Relaxed point defects in Cu2SiTe3 (Cc)

Each is one defect in a periodic cell, named by the atoms that it adds and removes. Nearby atoms may have rearranged, and its site needn't be the most stable one. Unless it was free, the lattice is the bulk crystal's, which may come from another functional.

One Te vacancy (Cu16Si8Te23, charge -2), relaxed in r2SCAN:
47
Lattice="-5.9922 -6.2978 6.8329 -5.9922 6.2978 6.8329 -8.4619 -6.2978 -6.8792" pbc="T T T"
Te -9.72 -7.341 -3.466
Cu -10.837 -5.185 -2.663
Cu -7.223 -3.175 -2.625
Te -10.908 -9.44 -0.124
Te -10.929 -5.179 -0.072
Te -7.215 -3.153 -0.079
Te -10.843 -1.055 -0.109
Te -3.593 -1.064 -0.068
Si -8.494 -5.184 0.668
Cu -4.786 -3.169 0.778
Cu -12.153 -3.076 0.76
Cu -8.392 -1.057 0.771
Cu -11.522 -7.34 1.029
Te -15.662 -5.17 3.315
Te -8.393 -5.192 3.327
Te -12.066 -3.132 3.325
Te -4.863 -3.049 3.319
Te -8.392 -1.06 3.323
Te -4.815 1.036 3.309
Te -11.988 1.08 3.323
Te -15.631 -9.36 3.386
Te -12.083 -7.314 3.455
Si -9.638 -7.364 4.128
Si -16.906 -7.267 4.083
Cu -16.946 -3.142 4.149
Si -13.296 -1.069 4.089
Cu -5.925 -5.18 4.2
Cu -9.642 -3.108 4.157
Cu -9.547 1.008 4.225
Cu -5.994 3.116 4.245
Cu -13.26 -5.187 4.254
Si -6.059 -1.036 4.509
Te -9.66 -3.095 6.73
Te -13.215 -1.05 6.742
Te -6.048 -5.294 6.781
Te -13.287 -5.187 6.805
Te -9.533 1.064 6.784
Te -6.073 2.991 6.797
Si -7.008 0.595 7.431
Si -18.107 -5.208 7.529
Si -10.857 -5.181 7.547
Cu -14.502 -3.08 7.64
Cu -10.769 -0.97 7.646
Cu -7.148 5.147 7.672
Cu -7.499 -3.585 7.876
Te -14.414 -3.144 10.188
Te -10.853 -1.056 10.217

One Cu vacancy (Cu15Si8Te24, charge -1), relaxed in r2SCAN:
47
Lattice="-5.9922 -6.2978 6.8329 -5.9922 6.2978 6.8329 -8.4619 -6.2978 -6.8792" pbc="T T T"
Te -9.685 -7.372 -3.451
Cu -10.746 -5.201 -2.605
Te -7.257 -3.205 -0.18
Te -10.865 -9.453 -0.077
Te -10.808 -1.068 -0.101
Te -3.587 -1.062 -0.073
Te -10.887 -5.247 -0.016
Si -8.459 -5.186 0.706
Cu -12.061 -3.118 0.793
Cu -4.899 -3.101 0.792
Cu -8.332 -1.11 0.804
Cu -11.989 -7.36 0.904
Cu -1.156 -1.044 0.858
Te -15.62 -5.242 3.32
Te -12.067 1.127 3.334
Te -15.558 -9.383 3.409
Te -8.379 -5.237 3.352
Te -12.034 -3.172 3.352
Te -4.824 -3.138 3.353
Te -8.463 -1.066 3.378
Te -4.74 1.075 3.36
Te -12.088 -7.518 3.465
Si -16.904 -7.41 4.073
Si -9.688 -7.374 4.099
Si -13.246 -1.072 4.088
Si -6.047 -1.07 4.132
Cu -13.141 -5.31 4.215
Cu -16.871 -3.188 4.192
Cu -9.632 -3.181 4.222
Cu -9.625 1.053 4.211
Cu -6.031 3.107 4.229
Cu -5.95 -5.235 4.273
Te -13.196 -1.061 6.748
Te -13.257 -5.231 6.801
Te -6.03 -5.216 6.838
Te -9.593 -3.141 6.792
Te -5.961 -1.065 6.788
Te -9.662 1.086 6.804
Te -6.006 3.155 6.792
Si -10.844 -5.207 7.537
Si -18.067 -5.234 7.551
Cu -14.449 -3.117 7.626
Si -7.247 1.088 7.552
Cu -7.209 -3.114 7.738
Cu -10.763 -1.046 7.676
Te -14.423 -3.144 10.186
Te -10.86 -1.067 10.242

One Si vacancy (Cu16Si7Te24, charge -4), loosely relaxed in r2SCAN:
47
Lattice="-5.9922 -6.2978 6.8329 -5.9922 6.2978 6.8329 -8.4619 -6.2978 -6.8792" pbc="T T T"
Te -9.652 -7.366 -3.433
Cu -10.8 -5.239 -2.598
Cu -7.22 -3.27 -2.622
Te -14.427 -11.518 -0.069
Te -14.414 -7.446 -0.083
Te -7.255 -3.147 -0.054
Te -3.601 -1.081 -0.073
Te -10.882 -0.89 -0.111
Te -10.933 -5.223 -0.033
Si -8.519 -5.207 0.687
Cu -11.997 -3.028 0.733
Cu -11.913 -7.452 0.76
Cu -4.851 -3.119 0.829
Cu -8.473 -1.06 0.767
Cu -1.172 -0.936 0.85
Te -12.004 1.003 3.23
Te -15.621 -9.469 3.279
Te -15.629 -5.247 3.335
Te -8.353 -5.235 3.334
Te -12.06 -3.11 3.331
Te -12.081 -7.387 3.381
Te -4.751 -3.164 3.376
Te -8.456 -1.049 3.382
Te -4.795 1.059 3.355
Si -9.669 -7.386 4.118
Si -6.038 -1.128 4.141
Si -16.826 -7.456 4.232
Cu -13.175 -5.231 4.239
Cu -9.645 -3.184 4.179
Si -13.208 -0.972 4.151
Cu -5.941 -5.252 4.301
Cu -16.798 -3.153 4.337
Cu -9.66 1.05 4.273
Cu -6.025 3.136 4.264
Te -9.677 -3.123 6.749
Te -13.312 -5.188 6.823
Te -16.91 -3.337 6.846
Te -13.204 -1.053 6.819
Te -9.619 1.076 6.837
Te -6.006 3.214 6.832
Si -10.886 -5.205 7.506
Cu -7.273 -3.228 7.583
Cu -14.546 -3.056 7.609
Si -7.178 1.072 7.558
Cu -10.762 -1.028 7.7
Te -14.433 -3.156 10.209
Te -10.775 -1.086 10.253

One Si vacancy (Cu16Si7Te24, charge -3, atomic moments summing to 0.8 μB), loosely relaxed in r2SCAN:
47
Lattice="-5.9922 -6.2978 6.8329 -5.9922 6.2978 6.8329 -8.4619 -6.2978 -6.8792" pbc="T T T"
Te -9.658 -7.373 -3.432
Cu -10.792 -5.238 -2.595
Cu -7.21 -3.264 -2.622
Te -14.4 -7.416 -0.092
Te -7.24 -3.135 -0.056
Te -3.584 -1.073 -0.055
Te -10.889 -0.903 -0.12
Te -10.908 -5.221 -0.024
Si -8.489 -5.204 0.686
Cu -12 -3.037 0.737
Cu -11.904 -7.446 0.766
Cu -4.841 -3.118 0.834
Cu -8.478 -1.067 0.769
Cu -1.151 -0.931 0.854
Te -12.022 1.008 3.218
Te -15.615 -9.465 3.294
Te -15.632 -5.241 3.336
Te -8.36 -5.227 3.345
Te -12.059 -3.119 3.332
Te -12.077 -7.38 3.385
Te -4.751 -3.161 3.385
Te -8.468 -1.052 3.382
Te -4.784 1.065 3.356
Si -9.665 -7.384 4.125
Si -6.047 -1.118 4.134
Si -13.211 -0.978 4.138
Si -16.834 -7.45 4.22
Cu -13.179 -5.234 4.242
Cu -9.652 -3.181 4.198
Cu -5.946 -5.253 4.273
Cu -9.671 1.049 4.266
Cu -6.037 3.129 4.25
Cu -16.803 -3.151 4.356
Te -13.32 -5.193 6.823
Te -5.972 -5.205 6.789
Te -9.646 -3.139 6.765
Te -13.206 -1.065 6.801
Te -9.635 1.07 6.829
Te -6.006 3.202 6.82
Te -16.947 -3.352 6.865
Si -10.888 -5.209 7.519
Cu -7.239 -3.214 7.602
Cu -14.557 -3.058 7.607
Si -7.194 1.077 7.561
Cu -10.761 -1.05 7.685
Te -14.449 -3.166 10.2
Te -10.786 -1.089 10.241

One interstitial Te atom (Cu16Si8Te25, charge -2), loosely relaxed in r2SCAN:
49
Lattice="-5.9922 -6.2978 6.8329 -5.9922 6.2978 6.8329 -8.4619 -6.2978 -6.8792" pbc="T T T"
Te -9.736 -7.368 -3.782
Cu -10.698 -5.253 -2.775
Cu -7.136 -3.045 -2.704
Te -10.88 -9.346 -0.37
Te -14.351 -7.289 -0.161
Te -10.684 -5.233 -0.214
Te -14.308 -3.148 -0.17
Te -7.245 -3.015 -0.137
Te -10.725 -0.99 -0.105
Te -3.534 -0.98 -0.146
Si -8.264 -5.3 0.607
Cu -11.887 -3.153 0.617
Cu -11.893 -7.26 0.691
Cu -4.853 -3.002 0.677
Cu -8.34 -0.998 0.887
Te -11.798 1.346 2.969
Te -11.939 -3.127 3.129
Te -11.947 -7.305 3.238
Te -4.915 -3.104 3.229
Te -15.539 -9.399 3.26
Te -15.532 -5.169 3.272
Te -4.698 1.131 3.294
Te -8.436 -5.017 3.387
Te -8.455 -0.977 3.416
Te -8.359 3.245 3.522
Cu -16.959 -3.121 3.902
Si -16.716 -7.337 4.12
Si -9.587 -7.232 4.089
Cu -13.043 -5.211 4.117
Si -6.023 -1.016 4.066
Cu -6.018 -5.168 4.208
Cu -5.9 3.19 4.175
Cu -9.699 -3.035 4.3
Cu -9.504 1.14 4.274
Si -13.841 -2.075 4.449
Te -12.618 -0.074 5.379
Cu -14.354 -3.109 6.393
Te -13.146 -5.29 6.709
Te -6.026 -5.143 6.729
Te -9.607 -3.006 6.823
Te -9.599 1.148 6.841
Si -18.041 -5.085 7.319
Cu -7.062 5.249 7.415
Si -10.774 -5.139 7.503
Si -7.152 1.151 7.518
Cu -7.167 -3.024 7.59
Cu -10.709 -0.952 7.819
Te -13.306 -1.352 7.91
Te -10.665 -0.958 10.368

One interstitial Cu atom (Cu17Si8Te24, charge +1), relaxed in r2SCAN:
49
Lattice="-5.9922 -6.2978 6.8329 -5.9922 6.2978 6.8329 -8.4619 -6.2978 -6.8792" pbc="T T T"
Te -9.698 -7.382 -3.507
Cu -10.751 -5.249 -2.606
Cu -7.268 -3.191 -2.636
Te -10.835 -9.427 -0.097
Te -10.906 -5.225 -0.054
Te -7.243 -3.123 -0.085
Te -10.82 -1.056 -0.111
Te -3.555 -1.093 -0.099
Si -8.506 -5.157 0.698
Cu -12.08 -3.11 0.745
Cu -11.999 -7.351 0.816
Cu -4.845 -3.113 0.788
Cu -1.119 -1.072 0.803
Cu -8.397 -1.049 0.836
Te -15.652 -9.447 3.313
Te -15.607 -5.221 3.299
Te -8.389 -5.216 3.343
Te -12.049 -3.151 3.3
Te -4.794 -3.149 3.339
Te -4.732 1.005 3.339
Te -11.998 1.072 3.307
Te -12.084 -7.378 3.382
Te -8.464 -1.082 3.388
Si -13.279 -1.084 4.041
Si -16.864 -7.38 4.079
Si -9.668 -7.36 4.106
Si -6.057 -1.121 4.13
Cu -6.024 3.076 4.132
Cu -13.171 -5.235 4.205
Cu -16.86 -3.181 4.185
Cu -9.673 -3.175 4.193
Cu -5.969 -5.196 4.262
Cu -9.581 1.017 4.255
Te -13.226 -1 6.713
Te -6 3.131 6.717
Te -13.254 -5.244 6.778
Te -6.036 -5.214 6.815
Te -9.625 -3.148 6.763
Te -5.965 -1.077 6.767
Te -9.66 1.061 6.81
Si -18.07 -5.194 7.495
Si -10.837 -5.244 7.526
Si -7.233 1.078 7.527
Cu -14.429 -3.102 7.621
Cu -7.224 -3.113 7.652
Cu -10.79 -1.045 7.698
Cu -12.036 -3.124 8.409
Te -14.457 -3.169 10.188
Te -10.845 -1.038 10.272

One interstitial Si atom (Cu16Si9Te24, charge +2), relaxed in r2SCAN:
49
Lattice="-5.9922 -6.2978 6.8329 -5.9922 6.2978 6.8329 -8.4619 -6.2978 -6.8792" pbc="T T T"
Te -9.677 -7.344 -3.465
Cu -10.821 -5.246 -2.636
Cu -7.297 -3.229 -2.559
Te -10.977 -5.125 -0.096
Te -3.616 -1.055 -0.063
Te -10.776 -1.048 -0.079
Te -7.265 -3.25 -0.019
Cu -12.014 -7.323 0.803
Si -8.543 -5.36 0.813
Cu -4.858 -3.115 0.816
Cu -12.126 -3.046 0.761
Cu -8.337 -1.105 0.836
Cu -1.204 -1.018 0.849
Si -9.76 -7.502 1.474
Te -15.655 -9.452 3.35
Te -15.594 -5.242 3.319
Te -12.029 -3.163 3.307
Te -4.775 1.074 3.346
Te -4.816 -3.149 3.366
Te -8.438 -1.045 3.392
Te -11.993 1.057 3.382
Te -8.387 3.113 3.417
Te -12.12 -7.403 3.461
Te -8.327 -5.112 3.47
Si -16.88 -7.379 4.099
Si -9.623 -7.317 4.064
Cu -16.847 -3.161 4.064
Si -13.255 -1.115 4.066
Si -6.029 -1.081 4.13
Cu -13.173 -5.224 4.243
Cu -9.654 -3.106 4.232
Cu -5.973 3.125 4.236
Cu -5.905 -5.23 4.312
Cu -9.566 1.04 4.28
Te -16.911 -3.209 6.658
Te -13.047 -1.087 6.684
Te -13.269 -5.244 6.804
Te -9.593 -3.154 6.777
Te -5.995 -1.062 6.787
Te -9.64 1.099 6.829
Te -6.044 3.203 6.772
Te -6.045 -5.215 6.854
Si -10.846 -5.207 7.537
Si -18.116 -5.289 7.6
Cu -14.458 -3.087 7.619
Si -7.233 1.113 7.559
Cu -7.228 -3.12 7.687
Cu -10.657 -1.054 7.698
Te -10.822 -1.054 10.249

One interstitial Si atom (Cu16Si9Te24, charge +1, atomic moments summing to 0.7 μB), relaxed in r2SCAN:
49
Lattice="-5.9922 -6.2978 6.8329 -5.9922 6.2978 6.8329 -8.4619 -6.2978 -6.8792" pbc="T T T"
Te -9.654 -7.355 -3.484
Cu -10.821 -5.263 -2.674
Cu -7.318 -3.261 -2.541
Te -10.898 -9.457 -0.135
Te -10.988 -5.108 -0.147
Te -3.646 -1.061 -0.091
Te -10.779 -1.043 -0.083
Te -7.275 -3.271 -0.008
Cu -12.125 -3.041 0.745
Si -8.55 -5.403 0.784
Cu -4.863 -3.117 0.827
Cu -8.333 -1.107 0.837
Cu -1.234 -1.008 0.83
Cu -11.977 -7.275 0.871
Si -9.688 -7.394 1.519
Te -15.664 -9.462 3.336
Te -15.632 -5.229 3.323
Te -12.013 -3.213 3.282
Te -4.778 1.048 3.344
Te -4.811 -3.151 3.382
Te -8.452 -1.067 3.401
Te -11.983 1.054 3.362
Te -8.37 3.098 3.427
Te -12.213 -7.402 3.507
Te -8.321 -5.122 3.492
Si -9.674 -7.321 3.952
Si -13.214 -1.143 4.021
Si -16.887 -7.39 4.094
Cu -16.847 -3.138 4.113
Si -6.041 -1.091 4.143
Cu -5.959 3.097 4.246
Cu -13.235 -5.208 4.279
Cu -5.891 -5.245 4.316
Cu -9.664 -3.128 4.262
Cu -9.558 1.033 4.282
Te -12.999 -1.084 6.597
Te -13.291 -5.211 6.834
Te -9.591 -3.173 6.802
Te -5.973 -1.05 6.798
Te -9.637 1.095 6.834
Te -6.052 3.214 6.782
Te -6.028 -5.217 6.853
Si -10.854 -5.233 7.532
Si -18.092 -5.259 7.583
Si -7.231 1.123 7.558
Cu -7.203 -3.112 7.672
Cu -14.43 -3.014 7.653
Cu -10.651 -1.06 7.696
Te -10.831 -1.072 10.247

Te in place of one Cu atom (Cu15Si8Te25, charge +1), loosely relaxed in r2SCAN:
48
Lattice="-5.9922 -6.2978 6.8329 -5.9922 6.2978 6.8329 -8.4619 -6.2978 -6.8792" pbc="T T T"
Te -9.665 -7.411 -3.512
Cu -10.89 -5.394 -2.633
Te -7.744 -2.585 -2.097
Te -10.781 -1.088 -0.184
Te -10.861 -5.235 -0.087
Te -3.551 -1.101 -0.056
Te -7.207 -3.16 0.626
Cu -11.941 -7.402 0.671
Cu -12.014 -3.115 0.739
Si -8.48 -5.343 0.762
Cu -4.672 -3.135 0.933
Cu -8.451 -0.91 0.987
Te -16.005 -9.542 3.138
Te -11.9 -7.13 3.206
Te -11.955 1.035 3.179
Te -15.581 -5.287 3.262
Te -12.021 -3.111 3.291
Te -8.398 -5.264 3.384
Te -4.833 1.023 3.351
Te -4.733 -3.151 3.468
Te -8.522 -1.036 3.528
Si -16.999 -7.37 4.011
Si -13.241 -1.04 4.031
Si -9.591 -7.428 4.147
Si -6.073 -1.121 4.144
Cu -13.152 -5.154 4.225
Cu -16.755 -3.23 4.188
Cu -9.658 -3.205 4.212
Cu -6.038 3.098 4.22
Cu -5.968 -5.223 4.257
Cu -9.618 1.11 4.274
Te -16.779 -3.209 6.723
Te -13.164 -1.098 6.681
Te -13.229 -5.259 6.774
Te -6.001 -5.279 6.796
Te -9.634 -3.164 6.752
Te -5.945 -1.08 6.758
Te -9.649 1.06 6.824
Te -5.955 3.122 6.761
Si -18.028 -5.284 7.451
Si -10.828 -5.248 7.539
Cu -7.2 -3.161 7.49
Si -7.22 1.079 7.513
Cu -14.387 -3.145 7.602
Cu -10.767 -1.063 7.658
Cu -7.097 5.202 7.651
Te -14.399 -3.182 10.154
Te -10.944 -1.058 10.199

Cu in place of one Te atom (Cu17Si8Te23, charge +1), relaxed in r2SCAN:
48
Lattice="-5.9922 -6.2978 6.8329 -5.9922 6.2978 6.8329 -8.4619 -6.2978 -6.8792" pbc="T T T"
Te -9.709 -7.356 -3.39
Te -9.676 -3.19 -3.415
Cu -7.242 -3.115 -2.614
Cu -10.84 -5.259 -2.531
Cu -10.983 -5.217 -0.068
Te -7.295 -3.241 -0.062
Te -10.761 -1.05 -0.113
Te -3.569 -1.103 -0.072
Si -8.793 -5.234 0.589
Cu -12.02 -7.417 0.795
Cu -12.084 -3.062 0.796
Cu -4.875 -3.127 0.832
Cu -8.32 -1.084 0.803
Cu -1.122 -1.1 0.892
Te -12.023 -7.314 3.326
Te -15.593 -5.242 3.326
Te -8.392 -5.228 3.277
Te -11.996 -3.164 3.335
Te -12.001 1.102 3.32
Te -4.825 -3.168 3.378
Te -8.462 -1.068 3.379
Te -4.749 1.069 3.412
Si -16.907 -7.38 4.093
Si -9.607 -7.372 4.098
Si -13.25 -1.068 4.115
Si -6.048 -1.09 4.116
Cu -13.162 -5.234 4.244
Cu -16.871 -3.205 4.166
Cu -9.597 -3.197 4.234
Cu -6.049 3.113 4.215
Cu -5.977 -5.246 4.275
Cu -9.572 1.056 4.252
Te -16.795 -3.177 6.717
Te -13.23 -1.004 6.741
Te -13.202 -5.245 6.806
Te -6.073 -5.236 6.841
Te -9.593 -3.11 6.789
Te -5.943 -1.051 6.776
Te -9.67 1.08 6.815
Te -5.963 3.1 6.773
Si -18.087 -5.211 7.517
Si -10.784 -5.212 7.542
Cu -14.387 -3.125 7.583
Si -7.245 1.069 7.566
Cu -7.203 -3.116 7.711
Cu -10.776 -1.041 7.681
Te -14.412 -3.169 10.148
Te -10.862 -1.069 10.245

Cu in place of one Te atom (Cu17Si8Te23, charge -1), relaxed in r2SCAN:
48
Lattice="-5.9922 -6.2978 6.8329 -5.9922 6.2978 6.8329 -8.4619 -6.2978 -6.8792" pbc="T T T"
Te -9.697 -7.307 -3.48
Cu -10.807 -5.139 -2.692
Cu -7.222 -3.173 -2.644
Te -10.939 -9.35 -0.083
Te -10.958 -5.154 -0.113
Te -7.229 -3.157 -0.099
Te -10.788 -1.034 -0.082
Te -3.597 -1.048 -0.11
Si -8.511 -5.193 0.663
Cu -4.786 -3.161 0.717
Cu -12.118 -3.044 0.773
Cu -8.325 -1.036 0.813
Cu -1.161 -1.039 0.825
Cu -11.984 -7.265 0.851
Te -4.775 -3.166 3.248
Te -15.594 -9.335 3.279
Te -8.395 -5.178 3.32
Te -12.036 -3.117 3.334
Te -11.941 1.082 3.32
Te -12.119 -7.307 3.393
Te -15.629 -5.146 3.387
Te -8.331 -1.083 3.379
Te -4.805 0.992 3.37
Si -16.873 -7.295 4.101
Si -9.665 -7.346 4.078
Si -13.27 -1.052 4.086
Cu -5.921 -5.216 4.213
Cu -16.9 -3.102 4.198
Cu -9.631 -3.097 4.21
Cu -9.496 1.004 4.243
Cu -13.201 -5.179 4.276
Cu -5.996 3.079 4.265
Si -5.962 -1.251 4.402
Te -13.204 -1.042 6.743
Cu -5.972 -0.939 6.666
Te -13.265 -5.156 6.823
Te -6.04 -5.174 6.795
Te -9.622 -3.082 6.781
Te -9.515 1.048 6.807
Te -6.053 3.102 6.823
Si -18.084 -5.179 7.507
Si -10.833 -5.188 7.571
Cu -14.506 -3.056 7.646
Cu -7.216 -3.085 7.635
Si -7.033 0.833 7.61
Cu -10.767 -0.975 7.677
Te -14.413 -3.128 10.193
Te -10.837 -1.093 10.25

Cu in place of one Te atom (Cu17Si8Te23, charge -3), relaxed in r2SCAN:
48
Lattice="-5.9922 -6.2978 6.8329 -5.9922 6.2978 6.8329 -8.4619 -6.2978 -6.8792" pbc="T T T"
Te -9.644 -7.318 -3.4
Cu -10.821 -5.149 -2.774
Cu -7.101 -3.168 -2.568
Cu -13.924 -6.563 -0.475
Te -11.681 -5.248 -0.367
Te -14.425 -11.501 -0.068
Te -10.917 -9.41 -0.097
Te -10.812 -1.09 -0.085
Te -7.301 -3.287 -0.037
Te -3.678 -1.049 -0.018
Cu -4.856 -3.203 0.739
Cu -12.306 -3.008 0.706
Si -8.799 -5.333 0.753
Cu -8.351 -1.113 0.784
Cu -1.274 -0.89 0.925
Cu -11.702 -7.318 0.989
Te -4.812 1.04 3.229
Te -15.616 -5.163 3.316
Te -11.989 -3.127 3.25
Te -4.777 -3.122 3.278
Te -15.52 -9.362 3.388
Te -8.314 -1.074 3.364
Te -11.891 1.065 3.375
Te -11.982 -7.301 3.475
Te -8.241 -5.21 3.495
Si -16.834 -7.307 4.099
Si -13.196 -1.083 4.142
Si -9.546 -7.298 4.199
Cu -13.193 -5.165 4.206
Cu -16.883 -3.136 4.172
Cu -9.576 -3.136 4.173
Cu -6.003 3.112 4.238
Cu -5.79 -5.225 4.27
Cu -9.428 1.033 4.253
Si -5.936 -1.126 4.385
Te -13.389 -5.191 6.745
Te -9.655 -3.157 6.735
Te -13.115 -1.028 6.723
Te -9.525 1.058 6.808
Te -6.261 3.309 6.8
Si -10.984 -5.184 7.482
Si -7.033 0.931 7.489
Si -18.035 -5.215 7.583
Cu -14.478 -3.025 7.587
Cu -10.68 -1.023 7.662
Cu -7.499 -3.578 7.898
Te -14.399 -3.095 10.155
Te -10.773 -1.09 10.231

Cu in place of one Te atom (Cu17Si8Te23, charge -2, atomic moments summing to 0.5 μB), relaxed in r2SCAN:
48
Lattice="-5.9922 -6.2978 6.8329 -5.9922 6.2978 6.8329 -8.4619 -6.2978 -6.8792" pbc="T T T"
Te -9.708 -7.316 -3.459
Cu -10.848 -5.169 -2.645
Cu -7.264 -3.186 -2.634
Te -10.925 -9.389 -0.091
Te -11.002 -5.212 -0.068
Te -7.238 -3.172 -0.087
Te -10.779 -1.044 -0.094
Te -3.6 -1.018 -0.089
Si -8.534 -5.208 0.671
Cu -4.785 -3.143 0.732
Cu -12.116 -3.05 0.757
Cu -8.313 -1.036 0.812
Cu -1.166 -1.011 0.844
Cu -12.027 -7.353 0.873
Te -15.641 -9.387 3.295
Te -15.637 -5.159 3.349
Te -8.397 -5.186 3.32
Te -12.032 -3.12 3.328
Te -4.808 -3.142 3.269
Te -4.812 0.986 3.333
Te -11.957 1.085 3.318
Te -12.129 -7.325 3.414
Te -8.324 -1.069 3.379
Si -16.866 -7.313 4.083
Si -9.674 -7.347 4.107
Si -13.273 -1.057 4.091
Cu -5.92 -5.222 4.228
Cu -16.917 -3.128 4.181
Cu -9.62 -3.092 4.186
Cu -9.508 1.012 4.234
Cu -13.221 -5.178 4.263
Cu -5.979 3.076 4.266
Si -5.967 -1.204 4.461
Te -9.497 -3.051 6.742
Cu -5.986 -0.973 6.701
Te -6.047 -5.17 6.811
Te -13.269 -5.147 6.809
Te -13.191 -1.046 6.75
Te -9.521 1.072 6.795
Te -6.06 3.156 6.825
Si -18.092 -5.204 7.5
Si -10.808 -5.101 7.543
Si -7.015 0.844 7.54
Cu -14.504 -3.061 7.645
Cu -7.081 -2.963 7.612
Cu -10.725 -0.998 7.641
Te -14.41 -3.118 10.198
Te -10.831 -1.088 10.228

Cu in place of one Si atom (Cu17Si7Te24, charge -3), relaxed in r2SCAN:
48
Lattice="-5.9922 -6.2978 6.8329 -5.9922 6.2978 6.8329 -8.4619 -6.2978 -6.8792" pbc="T T T"
Te -9.65 -7.346 -3.479
Cu -10.791 -5.235 -2.603
Cu -7.245 -3.237 -2.603
Te -14.415 -7.422 -0.085
Te -3.625 -1.075 -0.091
Te -10.828 -0.996 -0.082
Te -10.922 -5.224 -0.04
Te -7.241 -3.161 -0.044
Si -8.51 -5.216 0.68
Cu -11.955 -7.405 0.781
Cu -12.046 -3.075 0.758
Cu -4.84 -3.122 0.827
Cu -8.408 -1.065 0.801
Cu -1.195 -0.984 0.815
Te -15.627 -9.454 3.288
Te -15.624 -5.243 3.341
Te -8.385 -5.237 3.316
Te -12.064 -3.118 3.335
Te -11.985 1.041 3.303
Te -4.779 1.054 3.349
Te -12.099 -7.385 3.374
Te -4.766 -3.164 3.372
Te -8.451 -1.068 3.392
Si -9.683 -7.39 4.1
Si -6.034 -1.117 4.139
Si -13.226 -0.991 4.131
Si -16.841 -7.434 4.212
Cu -13.179 -5.235 4.246
Cu -9.655 -3.188 4.191
Cu -16.807 -3.142 4.243
Cu -6.023 3.118 4.243
Cu -5.962 -5.245 4.265
Cu -9.601 1.041 4.274
Te -13.309 -5.198 6.823
Te -6.058 -5.219 6.784
Te -16.851 -3.207 6.764
Te -9.675 -3.123 6.758
Te -13.179 -1.05 6.801
Te -9.609 1.081 6.836
Te -6.012 3.194 6.812
Cu -18.121 -5.244 7.549
Si -10.885 -5.204 7.512
Cu -7.271 -3.172 7.607
Cu -14.495 -3.065 7.619
Si -7.186 1.073 7.568
Cu -10.744 -1.019 7.711
Te -14.43 -3.155 10.199
Te -10.791 -1.08 10.267

Cu in place of one Si atom (Cu17Si7Te24, charge -2, atomic moments summing to 0.8 μB), relaxed in r2SCAN:
48
Lattice="-5.9922 -6.2978 6.8329 -5.9922 6.2978 6.8329 -8.4619 -6.2978 -6.8792" pbc="T T T"
Te -9.658 -7.344 -3.477
Cu -10.791 -5.233 -2.597
Cu -7.244 -3.224 -2.592
Te -3.63 -1.084 -0.074
Te -10.833 -1.002 -0.095
Te -10.917 -5.219 -0.034
Te -7.231 -3.148 -0.035
Si -8.5 -5.211 0.684
Cu -11.957 -7.402 0.787
Cu -12.052 -3.077 0.762
Cu -4.835 -3.138 0.846
Cu -8.414 -1.066 0.8
Cu -1.204 -0.986 0.817
Te -15.626 -9.455 3.3
Te -15.625 -5.235 3.328
Te -8.383 -5.233 3.335
Te -12.06 -3.128 3.335
Te -11.997 1.062 3.298
Te -4.775 1.059 3.348
Te -12.098 -7.381 3.374
Te -4.77 -3.174 3.398
Te -8.462 -1.071 3.388
Si -9.68 -7.39 4.107
Si -6.043 -1.109 4.138
Si -13.226 -0.996 4.112
Si -16.845 -7.424 4.196
Cu -13.183 -5.238 4.244
Cu -9.655 -3.188 4.206
Cu -16.805 -3.136 4.241
Cu -6.03 3.115 4.233
Cu -5.963 -5.257 4.27
Cu -9.604 1.045 4.263
Te -13.311 -5.204 6.818
Te -6.046 -5.231 6.799
Te -16.848 -3.195 6.771
Te -9.656 -3.13 6.771
Te -5.953 -1.123 6.788
Te -13.178 -1.047 6.774
Te -9.623 1.073 6.824
Te -6.015 3.2 6.8
Cu -18.098 -5.229 7.548
Si -10.885 -5.206 7.518
Cu -7.251 -3.187 7.62
Cu -14.477 -3.062 7.609
Si -7.193 1.078 7.552
Cu -10.748 -1.033 7.699
Te -14.437 -3.163 10.183
Te -10.8 -1.082 10.255

Si in place of one Cu atom (Cu15Si9Te24, charge +3), relaxed in r2SCAN:
48
Lattice="-5.9922 -6.2978 6.8329 -5.9922 6.2978 6.8329 -8.4619 -6.2978 -6.8792" pbc="T T T"
Te -9.726 -7.383 -3.459
Cu -10.805 -5.283 -2.552
Si -7.295 -3.149 -2.571
Te -10.841 -9.424 -0.119
Te -10.824 -1.059 -0.073
Te -3.564 -1.063 -0.063
Te -10.936 -5.233 -0.001
Te -7.244 -3.094 -0.004
Si -8.525 -5.305 0.706
Cu -12.051 -7.387 0.771
Cu -12.083 -3.106 0.794
Cu -4.799 -3.116 0.769
Cu -8.401 -0.967 0.82
Cu -1.144 -1.07 0.867
Te -15.697 -9.479 3.33
Te -12.067 -7.33 3.346
Te -15.587 -5.205 3.283
Te -8.391 -5.23 3.346
Te -4.835 -3.176 3.32
Te -11.988 -3.107 3.339
Te -11.991 1.006 3.346
Te -8.467 -1.078 3.367
Te -4.76 1.065 3.357
Si -16.888 -7.274 4.14
Si -6.043 -1.097 4.105
Si -9.582 -7.433 4.154
Cu -5.948 -5.267 4.245
Cu -13.171 -5.203 4.242
Cu -16.899 -3.199 4.161
Si -13.345 -1.152 4.188
Cu -6.022 3.1 4.238
Cu -9.607 -3.181 4.256
Cu -9.556 1.054 4.263
Te -6.002 -1.073 6.75
Te -6.058 -5.253 6.805
Te -13.235 -5.193 6.793
Te -9.586 -3.138 6.803
Te -13.167 -1.098 6.797
Te -9.654 1.051 6.809
Te -6 3.155 6.781
Si -18.1 -5.166 7.413
Si -10.826 -5.205 7.549
Si -7.24 1.093 7.514
Cu -14.459 -3.119 7.628
Cu -7.184 -3.152 7.655
Cu -10.734 -1.056 7.698
Te -14.399 -3.186 10.165
Te -10.818 -1.102 10.248
